Relaxed surfaces of YCaH4 (P4/mmm)

Miller indices refer to the conventional cell with roughly a = 3.8 Å, c = 5.3 Å. A slab's termination, or an adsorbate's site, needn't be the most stable one. Unless it was free, the lattice is the bulk crystal's, which may come from another functional.

A (101) slab (5 Ca, 20 H and 5 Y atoms), relaxed in r2SCAN:
30
Lattice="3.7248 0 0 0 6.5014 0 0 0 29.1026" pbc="T T F"
H 1.862 3.423 7.58
H 0 6.428 7.612
Ca 1.862 1.136 8.435
Y 0 4.384 8.577
H 0 2.252 9.192
H 1.862 5.431 9.188
H 1.862 1.181 10.735
H 0 4.366 10.721
Y 0 2.239 11.465
Ca 1.862 5.49 11.513
H 1.862 3.28 12.236
H 0 0.134 12.299
H 0 2.208 13.743
H 1.862 5.561 13.83
Y 0 0.099 14.551
Ca 1.862 3.35 14.551
H 1.862 1.139 15.272
H 0 4.492 15.36
H 0 0.065 16.803
H 1.862 3.42 16.867
Ca 1.862 1.21 17.589
Y 0 4.461 17.638
H 0 2.334 18.381
H 1.862 5.519 18.368
H 1.862 1.269 19.914
H 0 4.448 19.911
Y 0 2.316 20.525
Ca 1.862 5.564 20.668
H 0 0.272 21.49
H 1.862 3.277 21.523

A (100) slab (8 Ca, 32 H and 8 Y atoms), relaxed in r2SCAN:
48
Lattice="3.7248 0 0 0 10.6572 0 0 0 30.1992" pbc="T T F"
H 0 1.24 7.637
H 0 4.088 7.637
Ca 1.862 2.664 7.801
H 1.862 6.474 9.347
H 1.862 9.512 9.347
Y 0 0.124 9.636
H 1.862 1.33 9.571
H 1.862 3.998 9.571
Y 0 5.204 9.636
Ca 1.862 7.993 11.227
H 0 6.625 11.331
H 0 9.361 11.331
H 0 1.304 11.428
Ca 1.862 2.664 11.441
H 0 4.025 11.428
Y 0 5.348 13.215
H 1.862 6.634 13.207
H 1.862 9.352 13.207
Y 0 10.638 13.215
H 1.862 1.256 13.288
H 1.862 4.072 13.288
H 0 1.266 15.103
Ca 1.862 2.664 15.115
H 0 4.063 15.103
H 0 6.594 15.096
Ca 1.862 7.993 15.084
H 0 9.392 15.096
H 1.862 6.585 16.911
H 1.862 9.401 16.911
Y 0 0.02 16.984
H 1.862 1.306 16.992
H 1.862 4.023 16.992
Y 0 5.309 16.984
H 0 6.632 18.772
Ca 1.862 7.993 18.759
H 0 9.353 18.772
H 0 1.296 18.868
H 0 4.033 18.868
Ca 1.862 2.664 18.973
Y 0 5.453 20.563
H 1.862 6.659 20.629
H 1.862 9.327 20.629
Y 0 10.533 20.563
H 1.862 1.146 20.853
H 1.862 4.183 20.853
Ca 1.862 7.993 22.398
H 0 6.569 22.562
H 0 9.417 22.562

A (201) slab (6 Ca, 24 H and 6 Y atoms), relaxed in r2SCAN with the first 14 atoms held:
36
Lattice="3.7248 0 0 0 11.2894 0 0 0 25.8487" pbc="T T F"
H 1.862 2.597 11.166
H 0 8.242 11.166
Y 0 3.801 11.587
H 1.862 5.006 12.008
H 0 10.65 12.008
Ca 1.862 0.672 12.466
H 0 1.982 12.924
H 1.862 7.627 12.924
Y 0 8.831 13.345
H 0 4.391 13.766
H 1.862 10.036 13.766
Ca 1.862 5.702 14.224
H 1.862 1.368 14.682
H 0 7.013 14.682
H 1.862 3.746 7.502
Y 0 4.895 8.271
H 1.862 6.142 8.323
H 0 0.494 8.462
Ca 1.862 1.853 8.99
H 1.862 8.976 9.316
H 0 3.121 9.413
Y 0 10.087 9.95
H 0 5.647 10.244
H 1.862 11.278 10.283
Ca 1.862 6.949 10.653
Y 0 2.583 15.14
H 1.862 3.76 15.538
H 0 9.435 15.529
Ca 1.862 10.729 15.975
H 0 0.697 16.379
H 1.862 6.439 16.407
Y 0 7.591 16.734
H 0 3.294 17.323
H 1.862 8.787 17.419
Ca 1.862 4.575 17.636
H 0 5.917 18.262
